Relaxed crystal structures

RbCd4Sb3 (Cmcm), relaxed in r2SCAN+rVV10:
{"group": "Cmcm", "cell": {"a": 4.767, "b": 15.162, "c": 13.688}, "sites": [["Rb", "4c", 0, 0.3102, 0.25], ["Cd", "8f", 0, 0.0322, 0.1352], ["Cd", "8f", 0, 0.6699, 0.0581], ["Sb", "4c", 0, 0.5895, 0.25], ["Sb", "8f", 0, 0.8641, 0.0504]]}
